Relaxed crystal structures

HfZrGe2 (P21/m), relaxed in r2SCAN:
{"group": "P2_1/m", "cell": {"a": 7.037, "b": 3.905, "c": 5.374, "beta": 89.85}, "sites": [["Hf", "2e", 0.1769, 0.25, 0.1327], ["Zr", "2e", 0.678, 0.25, 0.3671], ["Ge", "2e", 0.0465, 0.25, 0.6575], ["Ge", "2e", 0.549, 0.25, 0.8466]]}

HfZrGe2 (Pmn21), relaxed in r2SCAN:
{"group": "Pmn2_1", "cell": {"a": 3.904, "b": 7.037, "c": 5.373}, "sites": [["Hf", "2a", 0, 0.9276, 0.132], ["Zr", "2a", 0, 0.4266, 0.3669], ["Ge", "2a", 0, 0.8008, 0.6547], ["Ge", "2a", 0, 0.2955, 0.8447]]}

HfZrGe2 (Amm2), relaxed in r2SCAN:
{"group": "Amm2", "cell": {"a": 3.863, "b": 3.785, "c": 10.076}, "sites": [["Hf", "2a", 0, 0, 0.143], ["Zr", "2b", 0.5, 0, 0.8582], ["Ge", "2a", 0, 0, 0.412], ["Ge", "2b", 0.5, 0, 0.5894]]}

HfZrGe2 (P21/c), relaxed in r2SCAN:
{"group": "P2_1/c", "cell": {"a": 7.81, "b": 5.374, "c": 7.038, "beta": 89.99}, "sites": [["Hf", "4e", 0.1244, 0.1328, 0.1774], ["Zr", "4e", 0.6256, 0.1328, 0.1773], ["Ge", "4e", 0.1231, 0.6567, 0.0485], ["Ge", "4e", 0.627, 0.6539, 0.0475]]}
